Relaxed surfaces of AgI (F-43m)

Miller indices refer to the conventional cell with roughly a = 6.5 Å. A slab's termination, or an adsorbate's site, needn't be the most stable one. Unless it was free, the lattice is the bulk crystal's, which may come from another functional.

A (110) slab (7 Ag and 7 I atoms), relaxed in r2SCAN+rVV10:
14
Lattice="4.6087 0 0 0 6.5176 0 0 0 28.226" pbc="T T F"
I 2.304 1.325 7.203
Ag 0 0.95 8.774
Ag 2.304 2.916 9.465
I 0 4.643 9.505
Ag 0 6.445 11.613
I 2.304 1.545 11.936
Ag 2.304 3.379 14.113
I 0 4.962 14.113
I 2.304 1.545 16.29
Ag 0 6.445 16.613
I 0 4.643 18.721
Ag 2.304 2.916 18.761
Ag 0 0.95 19.452
I 2.304 1.325 21.023

A (100) slab (10 Ag and 10 I atoms), relaxed in r2SCAN+rVV10:
20
Lattice="6.5176 0 0 0 6.5176 0 0 0 30.6941" pbc="T T F"
I 1.835 1.824 8.753
I 4.682 4.693 8.753
Ag 0 0 9.482
Ag 0 3.259 10.333
Ag 3.259 0 10.361
I 4.914 1.615 12.085
I 1.604 4.903 12.085
Ag 3.259 3.259 13.673
Ag 0 0 13.76
I 1.662 1.629 15.347
I 4.856 4.888 15.347
Ag 0 3.259 16.934
Ag 3.259 0 17.021
I 4.914 1.644 18.609
I 1.604 4.874 18.609
Ag 3.259 3.259 20.333
Ag 0 0 20.361
Ag 0 3.259 21.212
I 1.835 1.434 21.941
I 4.682 5.083 21.941

A (211) slab (24 Ag and 24 I atoms), relaxed in r2SCAN+rVV10 with the first 20 atoms held:
48
Lattice="9.2173 0 0 0 11.2889 0 0 0 30.3649" pbc="T T F"
Ag 2.304 0 12.522
Ag 6.913 0 12.522
I 2.304 8.467 12.522
I 6.913 8.467 12.522
I 0 4.704 13.852
I 4.609 4.704 13.852
Ag 0 7.526 13.852
Ag 4.609 7.526 13.852
I 2.304 0.941 15.182
I 6.913 0.941 15.182
Ag 2.304 3.763 15.182
Ag 6.913 3.763 15.182
Ag 0 0 16.513
Ag 4.609 0 16.513
I 0 8.467 16.513
I 4.609 8.467 16.513
I 2.304 4.704 17.843
I 6.913 4.704 17.843
Ag 2.304 7.526 17.843
Ag 6.913 7.526 17.843
I 6.913 1.157 7.212
I 0.148 8.497 8.408
I 4.46 8.497 8.408
Ag 5.46 10.949 9.091
Ag 8.366 10.949 9.091
I 2.304 4.595 9.619
Ag 6.913 2.384 9.722
Ag 6.913 8.308 9.673
I 6.913 5.179 9.81
Ag 2.304 7.373 9.91
Ag 4.639 4.128 11.064
Ag 9.187 4.128 11.064
I 0.017 1.15 11.324
I 4.591 1.15 11.324
Ag 6.913 10.789 18.539
I 4.639 1.148 19.085
I 9.187 1.148 19.085
Ag 0.023 4.029 19.4
Ag 4.586 4.029 19.4
Ag 0.092 7.066 20.182
Ag 4.516 7.066 20.182
I 6.913 8.672 20.423
I 2.304 8.807 20.355
Ag 2.304 0.539 20.589
Ag 2.304 3.427 21.818
I 4.679 4.957 21.966
I 9.147 4.957 21.966
I 2.304 1.083 23.224

A (331) slab (10 Ag and 10 I atoms), relaxed in r2SCAN+rVV10 with the first 8 atoms held:
20
Lattice="4.6087 0 0 2.3043 10.0444 0 0 0 28.2311" pbc="T T F"
I 2.304 2.643 11.686
Ag 4.609 1.057 12.06
I 4.609 6.344 13.181
Ag 2.304 4.758 13.555
I 0 0 14.676
Ag 4.609 8.458 15.05
I 2.304 3.701 16.171
Ag 4.609 2.115 16.545
I 2.304 1.2 7.295
I 4.609 5.122 8.656
Ag 4.609 1.472 8.872
Ag 2.304 3.49 8.868
I 2.304 8.903 10.327
Ag 4.609 7.261 10.398
Ag 2.304 0.222 17.431
I 4.609 7.337 17.676
Ag 2.304 5.742 18.188
I 4.609 0.811 19.076
Ag 4.609 3.685 19.266
I 2.304 4.499 20.657
